Relaxed structures: R-3m PtCoO2(0001) on R-3m GeSb2Te4(0001)

7 cells of PtCoO2(0001) on 3 of GeSb2Te4(0001), with [5-4-10] along [10-10]; the film is strained by −0.9% and −0.9% in the plane and +0.5% along its normal. The learned potential PET-MAD placed the film on the substrate, for up to three pairs of terminations. DFT then relaxed up to 6 Å on each side of the interface, with the rest of the substrate held and the rest of the film rigid, and the same atoms of each slab alone.

The interface (14 Co, 6 Ge, 28 O, 14 Pt, 12 Sb and 24 Te atoms), relaxed in r2SCAN+rVV10:
98
Lattice="0 7.3783 0 -6.3898 -3.6891 0 0 0 50.4" pbc="T T F"
Te -6.388 -1.229 6.83
Te -2.128 -1.229 6.83
Te -4.258 2.46 6.83
Sb -6.384 1.232 8.529
Sb -2.124 1.232 8.529
Sb -4.254 4.921 8.529
Te -6.388 -3.687 10.54
Te -4.258 0.002 10.54
Te -2.129 3.691 10.54
Ge -2.13 -1.23 12.196
Ge -4.26 2.459 12.196
Ge 0 2.459 12.196
Te -4.26 -2.459 13.885
Te -2.13 1.23 13.885
Te 0 4.919 13.885
Sb -4.26 0 15.893
Sb 0 0 15.893
Sb -2.13 3.689 15.893
Te -2.13 -1.23 17.593
Te -4.26 2.459 17.593
Te 0 2.459 17.593
Te -4.26 -2.459 20.549
Te -2.13 1.23 20.549
Te 0 4.919 20.549
Sb -4.26 0 22.249
Sb 0 0 22.249
Sb -2.13 3.689 22.249
Te -2.13 -1.23 24.257
Te -4.26 2.459 24.257
Te 0 2.459 24.257
Ge -4.26 -2.459 25.946
Ge -2.13 1.23 25.946
Ge 0 4.919 25.946
Te -4.236 0.03 27.616
Te -0.035 0.003 27.617
Te -2.116 3.657 27.616
Sb -2.167 -1.178 29.612
Sb -0.035 2.406 29.613
Sb -4.201 2.462 29.608
Te -0.004 4.917 31.164
Te -4.271 -2.464 31.548
Te -2.137 1.229 31.549
Pt -5.444 -1.408 33.641
Pt -0.955 0.19 33.632
Pt -3.63 0.72 33.63
Pt -1.832 2.773 33.633
Pt -4.596 3.367 33.641
Pt -2.767 5.407 33.642
Pt -0.009 4.914 33.664
O -0.008 4.915 35.74
O -5.501 -1.396 35.762
O -0.907 0.16 35.769
O -3.676 0.693 35.771
O -1.829 2.825 35.77
O -4.574 3.312 35.761
O -2.726 5.451 35.76
Co -4.267 -2.463 36.717
Co -2.438 -0.353 36.732
Co -5.184 0.171 36.734
Co -0.619 1.756 36.732
Co -3.355 2.276 36.732
Co -6.09 2.804 36.733
Co -1.528 4.393 36.733
O -5.784 -2.991 37.708
O -3.966 -0.885 37.708
O -2.138 1.226 37.715
O -4.873 1.748 37.715
O -0.318 3.335 37.715
O -3.052 3.866 37.708
O -1.221 5.974 37.715
Pt -5.787 -2.988 39.718
Pt -3.961 -0.88 39.718
Pt -2.135 1.228 39.718
Pt -4.874 1.755 39.718
Pt -0.31 3.336 39.718
Pt -3.048 3.863 39.718
Pt -1.222 5.971 39.718
O -5.782 -2.984 41.686
O -3.957 -0.876 41.686
O -2.131 1.232 41.686
O -4.87 1.759 41.686
O -0.306 3.34 41.686
O -3.044 3.867 41.686
O -1.218 5.975 41.686
Co -5.479 -1.404 42.697
Co -0.915 0.177 42.697
Co -3.654 0.704 42.697
Co -1.828 2.812 42.697
Co -4.566 3.339 42.697
Co -0.002 4.92 42.697
Co -2.741 5.447 42.697
O -4.262 -2.458 43.579
O -2.436 -0.35 43.579
O -5.175 0.177 43.579
O -0.611 1.758 43.579
O -3.349 2.285 43.579
O -6.088 2.812 43.579
O -1.524 4.393 43.579

The strained slab of R-3m PtCoO2(0001) alone (14 Co, 28 O and 14 Pt atoms), relaxed in r2SCAN+rVV10:
56
Lattice="0 7.3783 0 -6.3898 -3.6891 0 0 0 23.04" pbc="T T F"
Pt -5.492 -1.409 6.584
Pt -0.928 0.172 6.584
Pt -3.667 0.699 6.584
Pt -1.841 2.807 6.584
Pt -4.58 3.334 6.584
Pt -0.016 4.915 6.584
Pt -2.754 5.442 6.584
O -5.488 -1.411 8.648
O -0.924 0.17 8.648
O -3.662 0.697 8.648
O -1.836 2.805 8.648
O -4.575 3.332 8.648
O -0.011 4.913 8.648
O -2.749 5.44 8.648
Co -4.271 -2.466 9.622
Co -2.445 -0.358 9.622
Co -5.183 0.169 9.622
Co -0.619 1.751 9.622
Co -3.358 2.278 9.622
Co -6.096 2.805 9.622
Co -1.532 4.386 9.622
O -5.792 -2.993 10.607
O -3.966 -0.885 10.607
O -2.141 1.223 10.607
O -4.879 1.75 10.607
O -0.315 3.331 10.607
O -3.054 3.858 10.607
O -1.228 5.966 10.607
Pt -5.791 -2.992 12.614
Pt -3.965 -0.884 12.614
Pt -2.139 1.224 12.614
Pt -4.878 1.751 12.614
Pt -0.314 3.333 12.614
Pt -3.052 3.86 12.614
Pt -1.226 5.968 12.614
O -5.786 -2.988 14.582
O -3.961 -0.88 14.582
O -2.135 1.228 14.582
O -4.874 1.755 14.582
O -0.31 3.336 14.582
O -3.048 3.863 14.582
O -1.222 5.971 14.582
Co -5.483 -1.407 15.592
Co -0.919 0.174 15.592
Co -3.658 0.701 15.592
Co -1.832 2.809 15.592
Co -4.571 3.336 15.592
Co -0.006 4.917 15.592
Co -2.745 5.444 15.592
O -4.266 -2.461 16.474
O -2.44 -0.353 16.474
O -5.179 0.174 16.474
O -0.615 1.755 16.474
O -3.353 2.282 16.474
O -6.092 2.809 16.474
O -1.527 4.39 16.474
